Relaxed crystal structures

DyScS3 (Pnma), relaxed in r2SCANh:
{"group": "Pnma", "cell": {"a": 6.991, "b": 9.509, "c": 6.367}, "sites": [["Dy", "4c", 0.1001, 0.25, 0.4592], ["Sc", "4a", 0, 0, 0], ["S", "4c", 0.4516, 0.25, 0.6445], ["S", "8d", 0.1846, 0.571, 0.6765]]}

ScSbS3 (Pnma), relaxed in r2SCANh:
{"group": "Pnma", "cell": {"a": 7.263, "b": 9.548, "c": 6.397}, "sites": [["Sb", "4c", 0.0234, 0.25, 0.4807], ["Sc", "4a", 0, 0, 0], ["S", "4c", 0.4445, 0.25, 0.6441], ["S", "8d", 0.1835, 0.5624, 0.6634]]}

BiScS3 (Pnma), relaxed in r2SCANh:
{"group": "Pnma", "cell": {"a": 7.148, "b": 9.631, "c": 6.526}, "sites": [["Bi", "4c", 0.0497, 0.25, 0.4809], ["Sc", "4a", 0, 0, 0], ["S", "4c", 0.4536, 0.25, 0.6329], ["S", "8d", 0.1857, 0.5611, 0.6739]]}

LuBiS3 (Pnma), relaxed in r2SCANh:
{"group": "Pnma", "cell": {"a": 7.36, "b": 9.863, "c": 6.668}, "sites": [["Bi", "4c", 0.0404, 0.25, 0.4824], ["Lu", "4a", 0, 0, 0], ["S", "4c", 0.4421, 0.25, 0.6443], ["S", "8d", 0.182, 0.5653, 0.6677]]}

DyLuS3 (Pnma), no spin, relaxed in r2SCANh:
{"group": "Pnma", "cell": {"a": 7.097, "b": 9.837, "c": 6.497}, "sites": [["Dy", "4c", 0.0962, 0.25, 0.4583], ["Lu", "4a", 0, 0, 0], ["S", "4c", 0.4391, 0.25, 0.6554], ["S", "8d", 0.1846, 0.5791, 0.6763]]}

DyScSe3 (Pnma), relaxed in r2SCANh:
{"group": "Pnma", "cell": {"a": 7.299, "b": 9.953, "c": 6.639}, "sites": [["Dy", "4c", 0.1067, 0.25, 0.4551], ["Sc", "4a", 0, 0, 0], ["Se", "4c", 0.4534, 0.25, 0.6486], ["Se", "8d", 0.1821, 0.5716, 0.6728]]}
